Relaxed structures: P-3m1 BaMg2As2(0001) on Fd-3m Si(100)

7 cells of BaMg2As2(0001) on 8 of Si(100), with [1-100] along [011]; the film is strained by −0.8% and −1.8% in the plane and +0.8% along its normal. The learned potential PET-MAD placed the film on the substrate, for up to three pairs of terminations. DFT then relaxed up to 6 Å on each side of the interface, with the rest of the substrate held and the rest of the film rigid, and the same atoms of each slab alone.

The interface (42 As, 21 Ba, 16 H, 42 Mg and 136 Si atoms), relaxed in r2SCAN+rVV10:
257
Lattice="-7.6806 0 0 -3.8403 -15.3612 0 0 0 60.48" pbc="T T F"
H -9.598 -13.702 7.088
H -5.758 -13.702 7.088
H -9.598 -9.861 7.088
H -5.758 -9.861 7.088
H -5.758 -6.021 7.088
H -1.918 -6.021 7.088
H -5.758 -2.181 7.088
H -1.918 -2.181 7.088
H -9.606 -11.671 8.238
H -5.766 -11.671 8.238
H -9.606 -7.83 8.238
H -5.766 -7.83 8.238
H -5.766 -3.99 8.238
H -1.926 -3.99 8.238
H -5.766 -0.15 8.238
H -1.926 -0.15 8.238
Si -9.601 -13.138 8.462
Si -5.761 -13.138 8.462
Si -9.601 -9.298 8.462
Si -5.761 -9.298 8.462
Si -5.761 -5.457 8.462
Si -1.921 -5.457 8.462
Si -5.761 -1.617 8.462
Si -1.921 -1.617 8.462
Si -7.682 -13.466 9.753
Si -3.842 -13.466 9.753
Si -7.682 -9.625 9.753
Si -3.842 -9.625 9.753
Si -7.682 -5.785 9.753
Si -3.842 -5.785 9.753
Si -7.682 -1.945 9.753
Si -3.842 -1.945 9.753
Si -7.68 -11.543 11.11
Si -3.84 -11.543 11.11
Si -7.68 -7.703 11.11
Si -3.84 -7.703 11.11
Si -7.68 -3.863 11.11
Si -3.84 -3.863 11.11
Si -7.68 -0.022 11.11
Si -3.84 -0.022 11.11
Si -9.601 -15.359 12.466
Si -5.761 -15.359 12.466
Si -9.601 -11.519 12.466
Si -5.761 -11.519 12.466
Si -5.761 -7.679 12.466
Si -1.921 -7.679 12.466
Si -5.761 -3.838 12.466
Si -1.921 -3.838 12.466
Si -9.601 -13.441 13.821
Si -5.76 -13.441 13.821
Si -9.601 -9.601 13.821
Si -5.76 -9.601 13.821
Si -5.76 -5.76 13.821
Si -1.92 -5.76 13.821
Si -5.76 -1.92 13.821
Si -1.92 -1.92 13.821
Si -7.681 -13.441 15.178
Si -3.84 -13.441 15.178
Si -7.681 -9.601 15.178
Si -3.84 -9.601 15.178
Si -7.681 -5.76 15.178
Si -3.84 -5.76 15.178
Si -7.681 -1.92 15.178
Si -3.84 -1.92 15.178
Si -7.681 -11.521 16.536
Si -3.84 -11.521 16.536
Si -7.681 -7.681 16.536
Si -3.84 -7.681 16.536
Si -7.681 -3.84 16.536
Si -3.84 -3.84 16.536
Si -3.84 0 16.536
Si 0 0 16.536
Si -9.601 -11.521 17.894
Si -5.76 -11.521 17.894
Si -5.76 -7.681 17.894
Si -1.92 -7.681 17.894
Si -5.76 -3.84 17.894
Si -1.92 -3.84 17.894
Si -5.76 0 17.894
Si -1.92 0 17.894
Si -9.601 -13.441 19.252
Si -5.76 -13.441 19.252
Si -9.601 -9.601 19.252
Si -5.76 -9.601 19.252
Si -5.76 -5.76 19.252
Si -1.92 -5.76 19.252
Si -5.76 -1.92 19.252
Si -1.92 -1.92 19.252
Si -7.681 -13.441 20.609
Si -3.84 -13.441 20.609
Si -7.681 -9.601 20.609
Si -3.84 -9.601 20.609
Si -7.681 -5.76 20.609
Si -3.84 -5.76 20.609
Si -7.681 -1.92 20.609
Si -3.84 -1.92 20.609
Si -7.681 -11.521 21.967
Si -3.84 -11.521 21.967
Si -7.681 -7.681 21.967
Si -3.84 -7.681 21.967
Si -7.681 -3.84 21.967
Si -3.84 -3.84 21.967
Si -3.84 0 21.967
Si 0 0 21.967
Si -9.601 -11.521 23.325
Si -5.76 -11.521 23.325
Si -5.76 -7.681 23.325
Si -1.92 -7.681 23.325
Si -5.76 -3.84 23.325
Si -1.92 -3.84 23.325
Si -5.76 0 23.325
Si -1.92 0 23.325
Si -9.601 -13.441 24.683
Si -5.76 -13.441 24.683
Si -9.601 -9.601 24.683
Si -5.76 -9.601 24.683
Si -5.76 -5.76 24.683
Si -1.92 -5.76 24.683
Si -5.76 -1.92 24.683
Si -1.92 -1.92 24.683
Si -3.837 -13.526 26.024
Si -7.688 -13.326 26.03
Si -3.82 -9.617 26
Si -3.82 -5.747 26
Si -7.688 -2.037 26.03
Si -3.837 -1.837 26.024
Si -7.707 -9.585 26.129
Si -7.707 -5.778 26.129
Si -7.703 -15.221 27.338
Si -3.816 -11.573 27.291
Si -3.843 -7.682 27.32
Si -3.817 -3.791 27.29
Si -7.703 -0.142 27.338
Si -7.718 -11.5 27.545
Si -7.718 -3.863 27.545
Si -7.728 -7.682 27.563
Si -5.782 -15.321 28.679
Si -5.646 -11.536 28.696
Si -5.671 -7.683 28.748
Si -5.646 -3.829 28.696
Si -5.781 -0.044 28.678
Si -9.749 -11.593 28.886
Si -2.084 -7.682 28.9
Si -2.068 -3.772 28.885
Si -5.218 -13.461 29.989
Si -5.259 -9.632 30.04
Si -5.259 -5.734 30.04
Si -5.218 -1.904 29.989
Si -10.41 -13.623 30.058
Si -2.777 -9.661 30.113
Si -2.777 -5.705 30.112
Si -2.728 -1.743 30.058
Mg -6.99 -14.05 31.919
Mg -6.99 -1.318 31.919
Mg -3.831 -11.943 32.067
Mg -6.969 -9.84 32.102
Mg -3.847 -7.682 32.062
Mg -6.969 -5.527 32.102
Mg -3.831 -3.422 32.067
As -9.783 -14.129 32.389
As -2.102 -1.238 32.389
As -9.817 -9.822 32.456
As -2.136 -5.544 32.456
As -6.084 -7.684 33.35
As -6.072 -12.036 33.373
As -6.072 -3.331 33.373
Ba -4.724 -14.317 34.997
Ba -8.682 -12.034 34.95
Ba -8.679 -7.684 34.953
Ba -1.001 -3.333 34.951
Ba -4.724 -1.049 34.997
Ba -4.752 -9.862 35.147
Ba -4.752 -5.505 35.147
As -7.335 -14.267 37.162
As -3.494 -12.072 37.162
As -7.335 -9.878 37.162
As -3.494 -7.683 37.162
As -7.335 -5.489 37.162
As -3.494 -3.294 37.162
As -7.335 -1.1 37.162
Mg -9.89 -14.267 37.964
Mg -6.049 -12.072 37.964
Mg -9.89 -9.878 37.964
Mg -6.049 -7.684 37.964
Mg -2.209 -5.489 37.964
Mg -6.049 -3.295 37.964
Mg -2.209 -1.1 37.964
Mg -7.34 -14.269 39.868
Mg -3.499 -12.074 39.868
Mg -7.34 -9.88 39.868
Mg -3.499 -7.685 39.868
Mg -7.34 -5.491 39.868
Mg -3.499 -3.296 39.868
Mg -7.34 -1.102 39.868
As -9.894 -14.268 40.672
As -6.053 -12.073 40.672
As -9.894 -9.879 40.672
As -6.054 -7.684 40.672
As -2.213 -5.49 40.672
As -6.053 -3.296 40.672
As -2.213 -1.101 40.672
Ba -4.774 -14.268 42.813
Ba -8.614 -12.073 42.813
Ba -4.774 -9.879 42.813
Ba -8.614 -7.684 42.813
Ba -4.774 -5.49 42.813
Ba -0.933 -3.295 42.813
Ba -4.774 -1.101 42.813
As -7.335 -14.267 44.954
As -3.494 -12.072 44.954
As -7.335 -9.878 44.954
As -3.494 -7.683 44.954
As -7.335 -5.489 44.954
As -3.494 -3.294 44.954
As -7.335 -1.1 44.954
Mg -9.89 -14.267 45.756
Mg -6.049 -12.072 45.756
Mg -9.89 -9.878 45.756
Mg -6.049 -7.684 45.756
Mg -2.209 -5.489 45.756
Mg -6.049 -3.295 45.756
Mg -2.209 -1.1 45.756
Mg -7.34 -14.269 47.66
Mg -3.499 -12.074 47.66
Mg -7.34 -9.88 47.66
Mg -3.499 -7.685 47.66
Mg -7.34 -5.491 47.66
Mg -3.499 -3.296 47.66
Mg -7.34 -1.102 47.66
As -9.894 -14.268 48.464
As -6.053 -12.073 48.464
As -9.894 -9.879 48.464
As -6.054 -7.684 48.464
As -2.213 -5.49 48.464
As -6.053 -3.296 48.464
As -2.213 -1.101 48.464
Ba -4.767 -14.266 50.592
Ba -8.607 -12.071 50.592
Ba -4.767 -9.877 50.592
Ba -8.607 -7.682 50.592
Ba -4.767 -5.488 50.592
Ba -0.926 -3.293 50.592
Ba -4.767 -1.099 50.592
As -7.33 -14.272 52.804
As -3.49 -12.078 52.804
As -7.331 -9.883 52.804
As -3.49 -7.689 52.804
As -7.331 -5.495 52.804
As -3.49 -3.3 52.804
As -7.33 -1.106 52.804
Mg -9.885 -14.27 53.405
Mg -6.045 -12.076 53.405
Mg -9.885 -9.881 53.405
Mg -6.045 -7.687 53.405
Mg -2.205 -5.492 53.405
Mg -6.045 -3.298 53.405
Mg -2.205 -1.103 53.405

The strained slab of P-3m1 BaMg2As2(0001) alone (42 As, 21 Ba and 42 Mg atoms), relaxed in r2SCAN+rVV10:
105
Lattice="-7.6806 0 0 -3.8403 -15.3612 0 0 0 34.56" pbc="T T F"
Mg -7.352 -14.27 6.688
Mg -3.512 -12.079 6.686
Mg -7.352 -9.882 6.686
Mg -3.512 -7.687 6.686
Mg -7.353 -5.492 6.687
Mg -3.512 -3.297 6.686
Mg -7.352 -1.103 6.689
As -9.905 -14.27 7.299
As -6.064 -12.076 7.294
As -9.906 -9.883 7.294
As -6.065 -7.687 7.296
As -2.224 -5.493 7.295
As -6.066 -3.299 7.296
As -2.225 -1.104 7.296
Ba -4.783 -14.268 9.505
Ba -8.623 -12.073 9.503
Ba -4.782 -9.878 9.504
Ba -8.622 -7.685 9.502
Ba -4.782 -5.49 9.502
Ba -0.942 -3.296 9.504
Ba -4.782 -1.101 9.505
As -7.335 -14.269 11.631
As -3.495 -12.075 11.631
As -7.335 -9.88 11.631
As -3.495 -7.686 11.631
As -7.335 -5.491 11.631
As -3.495 -3.297 11.631
As -7.335 -1.103 11.631
Mg -9.89 -14.27 12.433
Mg -6.05 -12.075 12.433
Mg -9.89 -9.881 12.433
Mg -6.05 -7.686 12.433
Mg -2.21 -5.492 12.433
Mg -6.05 -3.297 12.433
Mg -2.21 -1.103 12.433
Mg -7.34 -14.271 14.337
Mg -3.5 -12.077 14.337
Mg -7.34 -9.882 14.337
Mg -3.5 -7.688 14.337
Mg -7.34 -5.494 14.337
Mg -3.5 -3.299 14.337
Mg -7.34 -1.105 14.337
As -9.894 -14.271 15.141
As -6.054 -12.076 15.141
As -9.894 -9.882 15.141
As -6.054 -7.687 15.141
As -2.214 -5.493 15.141
As -6.054 -3.298 15.141
As -2.214 -1.104 15.141
Ba -4.774 -14.27 17.282
Ba -8.614 -12.076 17.282
Ba -4.774 -9.881 17.282
Ba -8.614 -7.687 17.282
Ba -4.774 -5.492 17.282
Ba -0.934 -3.298 17.282
Ba -4.774 -1.103 17.282
As -7.335 -14.269 19.423
As -3.495 -12.075 19.423
As -7.335 -9.88 19.423
As -3.495 -7.686 19.423
As -7.335 -5.491 19.423
As -3.495 -3.297 19.423
As -7.335 -1.103 19.423
Mg -9.89 -14.27 20.226
Mg -6.05 -12.075 20.226
Mg -9.89 -9.881 20.226
Mg -6.05 -7.686 20.226
Mg -2.21 -5.492 20.226
Mg -6.05 -3.297 20.226
Mg -2.21 -1.103 20.226
Mg -7.34 -14.271 22.129
Mg -3.5 -12.077 22.129
Mg -7.34 -9.882 22.129
Mg -3.5 -7.688 22.129
Mg -7.34 -5.494 22.129
Mg -3.5 -3.299 22.129
Mg -7.34 -1.105 22.129
As -9.894 -14.271 22.933
As -6.054 -12.076 22.933
As -9.894 -9.882 22.933
As -6.054 -7.687 22.933
As -2.214 -5.493 22.933
As -6.054 -3.298 22.933
As -2.214 -1.104 22.933
Ba -4.767 -14.268 25.061
Ba -8.607 -12.074 25.061
Ba -4.767 -9.88 25.061
Ba -8.607 -7.685 25.061
Ba -4.767 -5.491 25.061
Ba -0.927 -3.296 25.061
Ba -4.767 -1.102 25.061
As -7.331 -14.275 27.273
As -3.491 -12.081 27.273
As -7.331 -9.886 27.273
As -3.491 -7.692 27.273
As -7.331 -5.497 27.273
As -3.491 -3.303 27.273
As -7.331 -1.108 27.273
Mg -9.886 -14.273 27.875
Mg -6.046 -12.078 27.875
Mg -9.886 -9.884 27.875
Mg -6.046 -7.689 27.875
Mg -2.205 -5.495 27.875
Mg -6.046 -3.3 27.875
Mg -2.205 -1.106 27.875
